Computed properties of K2TeBr4I2 (I4/m)

K2TeBr4I2 was built from Rb2TeBr4I2 (I4/m; itself a constructed crystal) by replacing Rb by K.

How was it computed?
We optimised the atoms and lattice with plane-wave r2SCAN in our DFT code, keeping the symmetry. For comparison we relaxed it with the hybrid HSE06 (our DFT code) and PBEsol (our DFT code).

Computing times, on virtual CPUs of a shared AMD EPYC server
Method | k-points | One run
r2SCAN (our DFT code) | 4×4×4 | 46 s on 1 CPU
PBEsol (our DFT code) | 4×4×4 | 26 s on 1 CPU
SCAN (VASP) | 4×4×4 | not given
HSE06 (our DFT code) | 2×2×2 | 42 s on 1 CPU
HISS (our DFT code) | 2×2×2 | 53 s on 1 CPU
One run is the wall time to compute the 9-atom cell from scratch, at fixed geometry with those k-points, plus any analysis of its bands, orbitals and charges, which differs between methods. Semilocal runs correct the energies, forces and stresses of HSE06 (our DFT code) and HISS (our DFT code) for a coarse k-mesh, and a single run's time leaves them out.

Spin-orbit coupling is left out of the properties listed below, though the crystal holds I and Te. The formation energy's elemental references include the Br2 molecule and the I2 molecule. The HSE06 k-mesh is coarse, which can put its gap about 0.05 eV off.

Where are the atoms?
data_K2TeBr4I2
_symmetry_space_group_name_H-M 'I4/m'
_symmetry_Int_Tables_number 87
_cell_length_a 7.637
_cell_length_b 7.637
_cell_length_c 11.552
_cell_angle_alpha 90
_cell_angle_beta 90
_cell_angle_gamma 90
loop_
_atom_site_label
_atom_site_fract_x
_atom_site_fract_y
_atom_site_fract_z
Br1 0.1773 0.3093 0
K1 0 0.5 0.25
Te1 0 0 0
I1 0 0 0.2555

What does the calculation predict?
Band gap (eV): r2SCAN gives 2.00, HSE06 gives 2.48, PBEsol gives 1.73
Formation energy (eV/atom): r2SCAN gives −1.185, HSE06 gives −1.052, PBEsol gives −1.095
Volume per atom (Å³): r2SCAN gives 37.43, HSE06 gives 38.99, PBEsol gives 35.63
Mean static permittivity: r2SCAN gives 9.1, PBEsol gives 10.0

In r2SCAN the gap is indirect; the valence edge is mainly I p and Br p; the conduction edge is mainly Te p and I p. SOGGA11 in the program VASP disagrees on the volume per atom, giving 49.05 Å³. Local-orbital LDA in the program SIESTA disagrees on the volume per atom, giving 32.58 Å³.

What is known of its stability?
At 0 K, r2SCAN finds no imaginary vibration at the zone centre, though the machine-learned potential PET-OMat-S finds a vibration that is very soft or unstable.